Relaxed point defects in Ho2ScRu2Si3 (C2/m)

Each is one defect in a periodic cell, named by the atoms that it adds and removes. Nearby atoms may have rearranged, and its site needn't be the most stable one. Unless it was free, the lattice is the bulk crystal's, which may come from another functional.

One Ho vacancy (Ho19Ru20Sc10Si30), relaxed in r2SCAN:
79
Lattice="10.4294 0 0.0698 -15.6441 10.2869 -0.1046 -41.6269 20.5737 13.2511" pbc="T T T"
Si -9.272 8.237 0.401
Si 6.372 2.05 0.505
Si 1.146 4.129 0.488
Si -4.068 6.157 0.453
Si -14.399 10.287 0.63
Ru -8.255 6.189 1.021
Ru -2.989 8.177 1.049
Ru -8.272 10.287 1.004
Ru 2.226 2.11 1.084
Ru -3.04 4.098 1.056
Sc -6.084 4.125 1.442
Sc -16.454 12.294 1.412
Sc -0.869 6.162 1.477
Sc -6.025 8.28 1.482
Sc -11.426 10.287 1.454
Si -6.92 6.227 3.248
Si -12.409 8.294 3.24
Si -17.576 10.287 3.173
Si -12.409 12.28 3.24
Ho -19.453 12.391 3.191
Si -17.349 14.347 3.178
Ho -14.189 14.515 3.229
Ho -3.76 6.059 3.299
Ho -9.023 8.183 3.261
Ho -16.349 8.304 4.999
Ho -16.349 12.27 4.999
Ho -21.666 14.41 5.035
Ho -26.881 16.451 5
Ho -11.291 10.287 5.076
Ru -18.593 10.287 5.523
Ru -18.577 14.375 5.525
Ru -23.791 16.486 5.49
Ru -28.968 18.472 5.491
Ru -13.324 12.389 5.595
Si -14.281 10.287 5.996
Si -19.601 12.335 6.099
Si -24.814 14.427 6.066
Si -19.599 16.434 6.1
Si -24.816 18.526 6.064
Si -27.236 14.379 7.098
Si -22.021 16.482 7.133
Si -27.244 18.509 7.145
Si -32.47 20.574 7.066
Si -22.029 12.352 7.18
Ru -33.472 18.529 7.638
Ru -17.828 12.331 7.742
Ru -23.05 14.424 7.729
Ru -28.265 16.437 7.694
Ru -28.272 20.574 7.687
Ho -30.407 18.53 8.126
Ho -35.642 20.574 8.114
Ho -30.407 22.617 8.126
Ho -19.99 14.395 8.218
Ho -25.205 16.466 8.183
Ho -43.095 24.683 9.912
Ho -32.665 16.464 9.982
Si -29.474 16.458 10.038
Si -34.675 18.525 10.005
Ho -27.464 18.508 10.027
Ho -32.658 20.574 10
Si -29.469 20.574 10.047
Ho -37.893 22.64 9.957
Si -34.675 22.623 10.005
Si -39.903 24.689 9.969
Sc -46.021 24.679 11.735
Sc -35.616 20.574 11.805
Sc -40.786 22.604 11.806
Sc -40.806 26.755 11.77
Sc -30.356 18.543 11.876
Ru -49.031 28.819 12.138
Ru -38.657 20.574 12.233
Ru -43.816 22.616 12.173
Ru -38.632 24.7 12.201
Ru -43.847 26.734 12.166
Si -48.031 26.758 12.734
Si -53.243 28.802 12.682
Si -37.599 22.633 12.786
Si -42.817 24.676 12.769
Si -32.374 20.574 12.875

One Sc vacancy (Ho20Ru20Sc9Si30), relaxed in r2SCAN:
79
Lattice="10.4294 0 0.0698 -15.6441 10.2869 -0.1046 -41.6269 20.5737 13.2511" pbc="T T T"
Si -9.191 8.262 0.395
Si -14.474 10.287 0.354
Si 6.453 2.025 0.5
Si 1.219 4.096 0.495
Si -3.995 6.191 0.46
Ru -3.007 4.109 1.046
Ru -8.222 6.178 1.011
Ru -8.101 10.287 0.988
Ru 2.22 2.04 1.102
Ru -2.995 8.247 1.067
Sc -6.049 8.227 1.442
Sc -16.479 12.347 1.372
Sc -6.068 4.143 1.457
Sc -0.853 6.144 1.491
Si -12.207 8.157 3.239
Ho -9.009 8.259 3.234
Si -17.394 10.287 3.176
Ho -14.12 10.287 3.183
Ho -19.439 12.315 3.164
Si -12.207 12.417 3.239
Si -17.404 14.371 3.19
Ho -14.203 14.443 3.241
Ho -3.774 6.131 3.311
Si -6.975 6.203 3.26
Ho -21.647 14.407 5.037
Ho -26.862 16.454 5.003
Ho -16.42 8.243 5.06
Ho -11.239 10.287 5.108
Ho -16.42 12.331 5.06
Ru -18.596 10.287 5.509
Ru -18.585 14.396 5.53
Ru -23.799 16.465 5.495
Ru -29.012 18.505 5.468
Ru -13.368 12.355 5.572
Si -24.822 18.519 6.05
Si -14.378 10.287 6.112
Si -19.607 12.342 6.085
Si -24.816 14.41 6.071
Si -19.601 16.451 6.106
Si -27.254 14.393 7.117
Si -27.261 18.512 7.137
Si -32.47 20.574 7.073
Si -22.046 12.349 7.171
Si -22.039 16.468 7.152
Ru -33.488 18.521 7.64
Ru -17.844 12.339 7.745
Ru -23.057 14.413 7.724
Ru -28.272 16.448 7.689
Ru -28.274 20.574 7.687
Ho -30.411 18.519 8.149
Ho -35.644 20.574 8.113
Ho -30.411 22.628 8.149
Ho -19.994 14.391 8.222
Ho -25.208 16.47 8.187
Ho -43.094 24.692 9.916
Ho -32.664 16.455 9.986
Si -29.457 16.46 10.039
Si -34.677 18.52 10.005
Ho -32.674 20.574 9.975
Si -29.446 20.574 10.039
Ho -37.872 22.634 9.986
Si -34.677 22.628 10.005
Si -39.886 24.687 9.969
Ho -27.442 18.514 10.056
Sc -45.995 24.685 11.749
Sc -30.384 18.509 11.832
Sc -40.814 22.638 11.762
Sc -40.781 26.749 11.783
Sc -35.601 20.574 11.86
Ru -43.769 22.642 12.137
Ru -48.984 28.792 12.103
Ru -38.619 20.574 12.202
Ru -38.577 24.672 12.195
Ru -43.791 26.763 12.16
Si -47.994 26.735 12.724
Si -53.19 28.855 12.749
Si -32.315 20.574 12.801
Si -42.78 24.7 12.759
Si -37.546 22.579 12.854

One Ru vacancy (Ho20Ru19Sc10Si30), relaxed in r2SCAN:
79
Lattice="10.4294 0 0.0698 -15.6441 10.2869 -0.1046 -41.6269 20.5737 13.2511" pbc="T T T"
Si -9.257 8.23 0.426
Si -14.461 10.287 0.377
Si 6.387 2.057 0.531
Si 1.172 4.116 0.488
Si -4.042 6.17 0.453
Ru -8.237 6.173 1.021
Ru -8.231 10.287 1.019
Ru 2.194 2.061 1.087
Ru -3.022 4.114 1.056
Ru -3.02 8.226 1.052
Sc -6.045 4.113 1.448
Sc -6.048 8.226 1.444
Sc -11.263 10.287 1.416
Sc -16.477 12.348 1.374
Sc -0.83 6.174 1.483
Si -6.954 6.17 3.25
Si -12.161 8.227 3.213
Si -17.371 10.287 3.173
Ho -14.185 10.287 3.22
Ho -19.391 12.335 3.199
Si -12.161 12.347 3.213
Si -17.383 14.404 3.18
Ho -14.182 14.401 3.226
Ho -3.753 6.172 3.296
Ho -8.961 8.239 3.268
Ho -21.639 14.406 5.038
Ho -26.854 16.454 5.003
Ho -16.434 8.223 5.073
Ho -16.434 12.351 5.073
Ho -11.251 10.287 5.163
Ru -29.019 18.495 5.431
Ru -18.522 10.287 5.546
Ru -13.375 12.365 5.535
Ru -18.567 14.405 5.541
Ru -23.782 16.456 5.506
Si -14.279 10.287 6.104
Si -19.583 12.332 6.099
Si -24.834 14.416 6.071
Si -19.619 16.445 6.106
Si -24.797 18.528 6.064
Si -22.015 12.326 7.123
Si -27.253 14.415 7.138
Si -27.23 18.535 7.088
Si -32.418 20.574 7.12
Si -22.038 16.445 7.173
Ru -23.062 14.353 7.712
Ru -28.277 16.508 7.677
Ru -33.462 18.516 7.658
Ru -17.818 12.345 7.763
Ho -30.384 18.57 8.14
Ho -35.636 20.574 8.122
Ho -30.384 22.577 8.14
Ho -19.994 14.386 8.217
Ho -25.209 16.474 8.182
Ho -43.107 24.687 9.916
Ho -32.677 16.46 9.986
Si -29.493 16.451 10.029
Si -34.687 18.524 10.01
Ho -32.657 20.574 9.994
Si -34.687 22.623 10.01
Ho -37.897 22.663 9.983
Si -39.923 24.697 9.959
Ho -27.467 18.484 10.053
Si -29.561 20.574 10.19
Sc -46.018 24.693 11.741
Sc -35.606 20.574 11.806
Sc -40.833 22.651 11.783
Sc -40.804 26.741 11.775
Sc -30.403 18.497 11.853
Ru -49.048 28.8 12.137
Ru -38.573 20.574 12.23
Ru -43.833 22.635 12.172
Ru -38.61 24.679 12.194
Ru -43.825 26.755 12.159
Si -48.025 26.742 12.727
Si -53.22 28.799 12.711
Si -32.378 20.574 12.829
Si -37.576 22.635 12.815
Si -42.811 24.693 12.762

One Si vacancy (Ho20Ru20Sc10Si29), relaxed in r2SCAN:
79
Lattice="10.4294 0 0.0698 -15.6441 10.2869 -0.1046 -41.6269 20.5737 13.2511" pbc="T T T"
Si -9.283 8.193 0.427
Si -14.508 10.287 0.399
Si 6.361 2.094 0.532
Si 1.171 4.122 0.494
Si -4.044 6.165 0.459
Ru -8.333 10.287 0.932
Ru -8.234 6.169 1.016
Ru 2.167 2.055 1.093
Ru -3.019 4.118 1.051
Ru -3.047 8.232 1.058
Sc -16.434 12.397 1.301
Sc -6.005 8.177 1.37
Sc -11.24 10.287 1.411
Sc -6.031 4.124 1.455
Sc -0.817 6.163 1.49
Si -12.133 8.222 3.21
Ho -14.105 10.287 3.239
Ho -19.289 12.155 3.185
Si -12.133 12.352 3.21
Si -17.38 14.355 3.183
Ho -14.161 14.401 3.235
Si -6.951 6.219 3.252
Ho -3.732 6.173 3.305
Ho -8.86 8.419 3.255
Ho -21.621 14.394 5.018
Ho -26.836 16.467 4.983
Ho -16.437 8.245 5.117
Ho -11.193 10.287 5.108
Ho -16.437 12.329 5.117
Ru -18.569 14.414 5.532
Ru -23.783 16.446 5.497
Ru -29.028 18.523 5.456
Ru -13.384 12.338 5.56
Ru -18.649 10.287 5.667
Si -14.41 10.287 6.137
Si -19.598 12.383 6.088
Si -24.814 14.398 6.066
Si -19.599 16.462 6.101
Si -24.813 18.478 6.053
Si -22.044 12.343 7.148
Si -27.241 14.413 7.111
Si -22.026 16.447 7.145
Si -27.258 18.517 7.114
Si -32.451 20.574 7.117
Ru -23.046 14.401 7.714
Ru -28.261 16.46 7.68
Ru -33.472 18.502 7.669
Ru -28.272 20.574 7.68
Ru -17.828 12.359 7.773
Ho -35.627 20.574 8.098
Ho -19.991 14.396 8.217
Ho -25.206 16.464 8.182
Ho -30.422 18.513 8.154
Ho -30.422 22.634 8.154
Ho -43.1 24.691 9.911
Ho -32.671 16.457 9.98
Si -29.467 16.459 10.037
Si -34.689 18.513 10.008
Ho -27.453 18.527 10.02
Ho -32.669 20.574 10.008
Si -29.478 20.574 10.042
Ho -37.882 22.62 9.95
Si -34.689 22.635 10.008
Si -39.897 24.688 9.968
Sc -46.015 24.685 11.733
Sc -30.362 18.509 11.834
Sc -35.578 20.574 11.836
Sc -40.791 22.638 11.765
Sc -40.8 26.749 11.768
Ru -49.04 28.791 12.134
Ru -38.636 20.574 12.214
Ru -43.825 22.643 12.169
Ru -38.619 24.682 12.206
Ru -43.833 26.752 12.171
Si -48.026 26.725 12.721
Si -53.252 28.806 12.698
Si -37.607 22.629 12.803
Si -42.812 24.709 12.756
Si -32.383 20.574 12.86
